Relaxed structures from a DFT study of the ligand transfer F* + HBr → Br* + HF, which hands Br to a top Ga atom (originally bonded to 3 F and 2 O) on fluorinated β-Ga2O3(010), with 11.6 F per nm²

They can include metastable forms and reference structures, such as a clean host or a free molecule. Learned potentials proposed many of the starting structures, and made any amorphous part.

A slab (BrF32Ga48HO56), relaxed in r2SCAN+rVV10 with the first 48 atoms held:
138
Lattice="11.595 0 0 -2.9132 11.8541 0 0 0 25" pbc="T T F"
F 0.421 1.846 6.002
F 6.207 1.847 6.006
F 2.45 10.017 6.001
F 8.243 10.016 6
F 1.438 5.93 6.186
F 7.235 5.929 6.186
F 4.337 5.929 6.371
F 10.134 5.93 6.371
Ga 0.072 5.023 7.224
Ga 5.868 5.022 7.224
Ga 2.802 6.839 7.224
Ga 8.6 6.838 7.224
F 1.545 0.019 7.572
F 7.342 0.02 7.572
Ga 1.18 1.976 7.566
Ga 6.975 1.976 7.567
O 1.456 3.825 7.609
F 4.438 3.794 7.647
O 7.253 3.825 7.608
F 10.237 3.793 7.646
O 1.418 8.035 7.608
O 7.216 8.034 7.609
F -1.565 8.067 7.646
F 4.232 8.066 7.645
Ga 1.692 9.885 7.566
Ga 7.489 9.884 7.566
F 1.327 11.842 7.574
F 7.126 11.844 7.573
O 0.003 5.939 8.832
O 2.871 5.923 8.832
O 5.801 5.938 8.832
O 8.669 5.922 8.832
O 2.711 2.022 8.922
O 8.508 2.022 8.923
Ga 2.882 4.02 8.894
Ga 8.68 4.019 8.893
Ga -0.009 7.841 8.893
Ga 5.79 7.84 8.894
O 0.161 9.838 8.921
O 5.959 9.839 8.92
Ga 4.268 1.071 9.055
Ga 10.066 1.071 9.054
O 0.104 1.823 9.086
O 5.9 1.823 9.087
O 2.77 10.037 9.085
O 8.567 10.038 9.085
Ga -1.396 10.79 9.053
Ga 4.402 10.79 9.053
Ga -0.032 4.843 10.312
Ga 5.76 4.858 10.335
Ga 2.905 7.008 10.326
Ga 8.706 7.012 10.322
O 4.155 3.977 10.382
O 9.955 3.967 10.368
O -1.288 7.898 10.371
O 4.515 7.882 10.377
O 1.54 3.848 10.471
O 7.334 3.85 10.469
O 1.335 8.015 10.469
O 7.132 8.009 10.473
O 4.268 0.06 10.589
O 10.06 0.061 10.588
Ga 1.347 1.86 10.559
Ga 7.137 1.856 10.561
Ga 1.535 10.004 10.561
Ga 7.33 10.002 10.563
O -1.389 11.8 10.586
O 4.408 11.798 10.589
O 0.057 5.88 11.844
Ga 2.994 4.078 11.916
Ga 8.773 4.078 11.875
O 5.863 5.859 11.891
O 2.8 5.994 11.87
O 8.607 5.99 11.865
Ga -0.117 7.789 11.887
Ga 5.686 7.773 11.896
O 2.796 2.081 11.98
O 8.588 2.084 11.99
O 0.085 9.777 11.986
O 5.884 9.77 11.986
Ga 4.367 1.083 12.131
Ga 10.166 1.085 12.127
O 0.176 1.959 12.076
O 5.97 1.966 12.078
O 2.707 9.899 12.08
O 8.503 9.904 12.081
Ga -1.486 10.783 12.13
Ga 4.314 10.776 12.131
O 10.029 4.101 13.333
O 4.185 4.129 13.409
Ga 5.825 4.843 13.439
Ga 0.066 4.853 13.359
Ga 2.82 6.994 13.408
Ga 8.612 6.99 13.404
O -1.356 7.755 13.368
O 4.451 7.751 13.373
O 1.612 3.908 13.514
O 7.411 3.914 13.539
O 1.262 7.953 13.535
O 7.069 7.957 13.541
O 1.463 0.017 13.621
O 7.272 0.013 13.622
Ga 1.464 1.921 13.554
Ga 7.252 1.915 13.559
Ga 1.431 9.949 13.559
Ga 7.229 9.947 13.56
O 1.42 11.848 13.622
O 7.208 11.851 13.621
F -0.116 2.139 14.791
O 2.886 2.107 14.84
F 5.721 2.116 14.792
Ga 8.967 3.956 14.846
F 0.075 5.944 14.833
F 2.989 9.721 14.807
F 8.788 9.734 14.82
O 0.002 9.757 14.847
O 5.803 9.756 14.849
O 8.677 2.124 14.877
F 2.803 5.941 14.907
F 8.621 5.891 14.894
F 5.941 5.975 14.882
Ga -0.263 7.91 14.874
Ga 5.528 7.907 14.89
Ga 3.094 3.968 14.984
Ga 4.272 0.924 15.224
Ga 10.062 0.906 15.226
Ga 4.415 10.949 15.228
Ga -1.374 10.963 15.228
F -0.001 0.019 16.088
F 5.799 0 16.086
F 2.903 0.008 16.27
F 8.697 0.007 16.268
F 4.303 4.04 16.272
F 9.924 4.093 16.348
F -0.968 7.724 16.46
F 4.774 7.781 16.459
H -0.023 4.153 16.668
Br 1.368 4.096 17.118

A slab (BrF32Ga48HO56), relaxed in r2SCAN+rVV10 with the first 48 atoms held:
138
Lattice="11.595 0 0 -2.9132 11.8541 0 0 0 25" pbc="T T F"
F 0.421 1.846 6.002
F 6.207 1.847 6.006
F 2.45 10.017 6.001
F 8.243 10.016 6
F 1.438 5.93 6.186
F 7.235 5.929 6.186
F 4.337 5.929 6.371
F 10.134 5.93 6.371
Ga 0.072 5.023 7.224
Ga 5.868 5.022 7.224
Ga 2.802 6.839 7.224
Ga 8.6 6.838 7.224
F 1.545 0.019 7.572
F 7.342 0.02 7.572
Ga 1.18 1.976 7.566
Ga 6.975 1.976 7.567
O 1.456 3.825 7.609
F 4.438 3.794 7.647
O 7.253 3.825 7.608
F 10.237 3.793 7.646
O 1.418 8.035 7.608
O 7.216 8.034 7.609
F -1.565 8.067 7.646
F 4.232 8.066 7.645
Ga 1.692 9.885 7.566
Ga 7.489 9.884 7.566
F 1.327 11.842 7.574
F 7.126 11.844 7.573
O 0.003 5.939 8.832
O 2.871 5.923 8.832
O 5.801 5.938 8.832
O 8.669 5.922 8.832
O 2.711 2.022 8.922
O 8.508 2.022 8.923
Ga 2.882 4.02 8.894
Ga 8.68 4.019 8.893
Ga -0.009 7.841 8.893
Ga 5.79 7.84 8.894
O 0.161 9.838 8.921
O 5.959 9.839 8.92
Ga 4.268 1.071 9.055
Ga 10.066 1.071 9.054
O 0.104 1.823 9.086
O 5.9 1.823 9.087
O 2.77 10.037 9.085
O 8.567 10.038 9.085
Ga -1.396 10.79 9.053
Ga 4.402 10.79 9.053
Ga -0.034 4.849 10.321
Ga 5.765 4.846 10.319
Ga 2.906 7.014 10.319
Ga 8.709 7.01 10.322
O 4.159 3.968 10.373
O 9.957 3.969 10.373
O -1.283 7.895 10.374
O 4.513 7.892 10.373
O 1.54 3.848 10.471
O 7.334 3.843 10.471
O 1.338 8.02 10.47
O 7.134 8.008 10.467
O 4.265 0.074 10.607
O 10.065 0.059 10.587
Ga 1.343 1.858 10.563
Ga 7.133 1.854 10.566
Ga 1.529 10.015 10.565
Ga 7.329 10.001 10.558
O -1.393 11.802 10.584
O 4.41 11.798 10.585
Ga 2.99 4.076 11.888
Ga 8.783 4.07 11.89
O 0.063 5.879 11.856
O 5.861 5.863 11.863
O 2.811 5.99 11.859
O 8.605 5.982 11.86
Ga -0.107 7.796 11.893
Ga 5.69 7.777 11.886
O 2.793 2.084 11.996
O 8.59 2.082 11.982
O 0.084 9.789 11.986
O 5.883 9.77 11.979
Ga 10.162 1.08 12.128
O 0.171 1.965 12.079
O 5.969 1.951 12.091
O 2.691 9.925 12.088
O 8.503 9.889 12.073
Ga -1.493 10.779 12.122
Ga 4.312 10.775 12.125
Ga 4.362 1.071 12.18
O 4.219 4.112 13.378
O 10.02 4.114 13.369
Ga 0.051 4.875 13.389
Ga 5.857 4.85 13.394
Ga 2.81 7.021 13.38
Ga 8.613 6.988 13.395
O -1.353 7.741 13.366
O 4.454 7.743 13.36
O 1.606 3.923 13.52
O 7.415 3.905 13.533
O 7.057 7.939 13.522
O 1.249 7.956 13.515
Ga 7.227 9.939 13.549
O 1.456 0.009 13.613
Ga 1.447 1.912 13.561
Ga 7.25 1.898 13.564
Ga 1.429 9.976 13.584
O 7.221 11.841 13.614
O 4.37 11.851 13.617
O 4.331 0.03 13.716
F -0.11 2.142 14.809
F 5.72 2.128 14.817
O 8.679 2.1 14.841
O -0.005 9.742 14.839
F 2.997 9.675 14.771
O 5.819 9.732 14.847
F 8.777 9.701 14.803
O 2.844 2.136 14.867
Ga 8.941 3.949 14.883
Ga 3.097 3.985 14.864
F 0.086 5.94 14.882
F 2.768 5.943 14.862
F 5.89 5.934 14.876
F 8.584 5.913 14.881
Ga -0.27 7.899 14.879
Ga 5.532 7.888 14.876
Ga 10.064 0.902 15.222
Ga -1.4 10.932 15.21
Ga 4.442 10.921 15.219
Ga 4.245 0.976 15.35
F 3.003 11.756 16.106
F 8.668 11.847 16.074
F -0.1 11.819 16.273
F 5.827 11.841 16.266
F 9.652 4.089 16.471
F 3.785 4.194 16.468
F -0.999 7.764 16.46
F 4.795 7.756 16.454
Br 4.547 1.969 17.788
H 4.977 0.702 18.293

A slab (BrF32Ga48HO56), relaxed in r2SCAN+rVV10 with the first 48 atoms held:
138
Lattice="11.595 0 0 -2.9132 11.8541 0 0 0 25" pbc="T T F"
F 0.421 1.846 6.002
F 6.207 1.847 6.006
F 2.45 10.017 6.001
F 8.243 10.016 6
F 1.438 5.93 6.186
F 7.235 5.929 6.186
F 4.337 5.929 6.371
F 10.134 5.93 6.371
Ga 0.072 5.023 7.224
Ga 5.868 5.022 7.224
Ga 2.802 6.839 7.224
Ga 8.6 6.838 7.224
F 1.545 0.019 7.572
F 7.342 0.02 7.572
Ga 1.18 1.976 7.566
Ga 6.975 1.976 7.567
O 1.456 3.825 7.609
F 4.438 3.794 7.647
O 7.253 3.825 7.608
F 10.237 3.793 7.646
O 1.418 8.035 7.608
O 7.216 8.034 7.609
F -1.565 8.067 7.646
F 4.232 8.066 7.645
Ga 1.692 9.885 7.566
Ga 7.489 9.884 7.566
F 1.327 11.842 7.574
F 7.126 11.844 7.573
O 0.003 5.939 8.832
O 2.871 5.923 8.832
O 5.801 5.938 8.832
O 8.669 5.922 8.832
O 2.711 2.022 8.922
O 8.508 2.022 8.923
Ga 2.882 4.02 8.894
Ga 8.68 4.019 8.893
Ga -0.009 7.841 8.893
Ga 5.79 7.84 8.894
O 0.161 9.838 8.921
O 5.959 9.839 8.92
Ga 4.268 1.071 9.055
Ga 10.066 1.071 9.054
O 0.104 1.823 9.086
O 5.9 1.823 9.087
O 2.77 10.037 9.085
O 8.567 10.038 9.085
Ga -1.396 10.79 9.053
Ga 4.402 10.79 9.053
Ga -0.033 4.846 10.317
Ga 5.762 4.855 10.332
Ga 2.906 7.009 10.325
Ga 8.705 7.011 10.322
O 4.156 3.975 10.38
O 9.955 3.969 10.371
O -1.287 7.896 10.372
O 4.515 7.885 10.376
O 1.539 3.849 10.471
O 7.335 3.85 10.47
O 1.334 8.014 10.47
O 7.132 8.011 10.472
O 4.267 0.06 10.588
O 10.061 0.061 10.589
Ga 1.344 1.86 10.56
Ga 7.139 1.857 10.56
Ga 1.533 10.003 10.561
Ga 7.33 10.003 10.563
O -1.389 11.8 10.587
O 4.407 11.798 10.588
Ga 2.991 4.079 11.907
Ga 8.777 4.078 11.884
O 0.059 5.877 11.853
O 5.862 5.863 11.883
O 2.802 5.993 11.868
O 8.607 5.99 11.865
Ga -0.118 7.787 11.889
Ga 5.685 7.777 11.895
O 2.794 2.083 11.983
O 8.588 2.083 11.985
O 0.084 9.776 11.985
O 5.883 9.772 11.985
Ga 4.367 1.084 12.129
Ga 10.164 1.084 12.13
O 0.174 1.96 12.078
O 5.97 1.965 12.077
O 2.705 9.898 12.079
O 8.503 9.904 12.081
Ga -1.487 10.782 12.13
Ga 4.312 10.775 12.129
O 10.023 4.103 13.348
O 4.196 4.125 13.396
Ga 5.836 4.847 13.427
Ga 0.059 4.854 13.376
Ga 2.817 6.996 13.404
Ga 8.612 6.994 13.402
O -1.356 7.758 13.368
O 4.448 7.752 13.371
O 1.614 3.91 13.518
O 7.412 3.912 13.539
O 1.262 7.953 13.537
O 7.064 7.957 13.537
O 1.464 0.018 13.621
O 7.266 0.011 13.619
Ga 1.459 1.92 13.556
Ga 7.252 1.914 13.556
Ga 1.429 9.948 13.559
Ga 7.227 9.947 13.561
O 1.418 11.848 13.62
O 7.212 11.849 13.623
F -0.11 2.139 14.796
O 2.884 2.111 14.85
F 5.711 2.121 14.794
F 0.076 5.951 14.844
F 2.987 9.723 14.809
F 8.786 9.73 14.819
O 0.001 9.758 14.845
O 8.674 2.112 14.855
Ga 3.107 3.967 14.948
Ga 8.961 3.954 14.871
F 2.807 5.934 14.903
F 8.607 5.907 14.887
F 5.925 5.968 14.879
Ga -0.268 7.909 14.878
Ga 5.526 7.906 14.887
O 5.802 9.753 14.852
Ga 4.271 0.919 15.221
Ga 10.061 0.913 15.227
Ga -1.377 10.96 15.228
Ga 4.417 10.952 15.227
F 0.002 0.016 16.088
F 5.798 0.003 16.086
F 2.904 0.008 16.27
F 8.697 0.005 16.27
F 4.256 4.057 16.302
F 9.822 4.079 16.395
F -0.967 7.747 16.469
F 4.766 7.766 16.455
Br 1.279 4.136 17.125
H 2.597 4.186 17.68

A slab (BrF31Ga48O56), relaxed in r2SCAN+rVV10 with the first 48 atoms held:
136
Lattice="11.595 0 0 -2.9132 11.8541 0 0 0 25" pbc="T T F"
F 0.421 1.846 6.002
F 6.207 1.847 6.006
F 2.45 10.017 6.001
F 8.243 10.016 6
F 1.438 5.93 6.186
F 7.235 5.929 6.186
F 4.337 5.929 6.371
F 10.134 5.93 6.371
Ga 0.072 5.023 7.224
Ga 5.868 5.022 7.224
Ga 2.802 6.839 7.224
Ga 8.6 6.838 7.224
F 1.545 0.019 7.572
F 7.342 0.02 7.572
Ga 1.18 1.976 7.566
Ga 6.975 1.976 7.567
O 1.456 3.825 7.609
F 4.438 3.794 7.647
O 7.253 3.825 7.608
F 10.237 3.793 7.646
O 1.418 8.035 7.608
O 7.216 8.034 7.609
F -1.565 8.067 7.646
F 4.232 8.066 7.645
Ga 1.692 9.885 7.566
Ga 7.489 9.884 7.566
F 1.327 11.842 7.574
F 7.126 11.844 7.573
O 0.003 5.939 8.832
O 2.871 5.923 8.832
O 5.801 5.938 8.832
O 8.669 5.922 8.832
O 2.711 2.022 8.922
O 8.508 2.022 8.923
Ga 2.882 4.02 8.894
Ga 8.68 4.019 8.893
Ga -0.009 7.841 8.893
Ga 5.79 7.84 8.894
O 0.161 9.838 8.921
O 5.959 9.839 8.92
Ga 4.268 1.071 9.055
Ga 10.066 1.071 9.054
O 0.104 1.823 9.086
O 5.9 1.823 9.087
O 2.77 10.037 9.085
O 8.567 10.038 9.085
Ga -1.396 10.79 9.053
Ga 4.402 10.79 9.053
Ga 5.763 4.847 10.321
Ga -0.036 4.851 10.323
Ga 2.908 7.013 10.322
Ga 8.707 7.01 10.323
O 4.157 3.97 10.375
O 9.956 3.967 10.373
O -1.284 7.893 10.373
O 4.514 7.891 10.375
O 7.334 3.843 10.472
O 1.539 3.851 10.468
O 1.338 8.018 10.472
O 7.132 8.01 10.468
O 4.261 0.068 10.597
O 10.063 0.057 10.584
Ga 1.344 1.86 10.557
Ga 7.139 1.85 10.564
Ga 1.533 10.01 10.564
Ga 7.328 10.001 10.558
O -1.392 11.803 10.583
O 4.409 11.792 10.596
Ga 2.982 4.082 11.891
Ga 8.783 4.068 11.891
O 0.063 5.88 11.859
O 5.862 5.865 11.866
O 2.809 5.996 11.866
O 8.608 5.981 11.859
Ga -0.111 7.793 11.891
Ga 5.689 7.778 11.89
O 2.789 2.087 11.989
O 8.587 2.079 11.986
O 0.084 9.782 11.985
O 5.883 9.774 11.989
Ga 10.16 1.079 12.123
O 5.976 1.938 12.087
O 0.165 1.971 12.069
O 2.696 9.922 12.087
O 8.507 9.89 12.069
Ga -1.488 10.781 12.123
Ga 4.36 1.08 12.151
Ga 4.311 10.781 12.15
O 4.22 4.111 13.367
O 10.02 4.115 13.368
Ga 5.858 4.849 13.397
Ga 0.052 4.876 13.396
Ga 2.814 7.011 13.398
Ga 8.619 6.985 13.396
O -1.349 7.746 13.368
O 4.451 7.749 13.368
Ga 1.433 1.922 13.546
O 1.611 3.929 13.516
O 7.413 3.901 13.534
O 7.06 7.932 13.516
O 1.259 7.96 13.534
Ga 7.238 9.939 13.546
O 1.45 0.015 13.61
Ga 7.242 1.896 13.575
Ga 1.43 9.964 13.575
O 7.221 11.845 13.61
O 4.309 0.016 13.667
O 4.362 11.844 13.667
F 5.674 2.113 14.778
F -0.106 2.163 14.799
F 2.998 9.747 14.779
F 8.777 9.696 14.799
O -0.001 9.763 14.85
O 2.819 2.143 14.858
O 8.672 2.098 14.85
Ga 8.942 3.947 14.885
Ga 3.131 3.983 14.879
F 2.784 5.929 14.884
F 5.888 5.932 14.883
F 8.58 5.909 14.88
F 0.091 5.952 14.88
Ga -0.271 7.914 14.885
Ga 5.542 7.877 14.878
O 5.852 9.718 14.857
Ga 10.088 0.922 15.214
Ga -1.417 10.938 15.214
Ga 4.157 0.948 15.271
Ga 4.514 10.912 15.27
F 11.588 0.003 16.062
F 2.722 0.033 16.286
F 5.945 11.827 16.285
F 3.922 4.082 16.433
F 9.701 4.088 16.449
F -1.028 7.774 16.45
F 4.754 7.779 16.434
Br 5.79 0.003 16.877
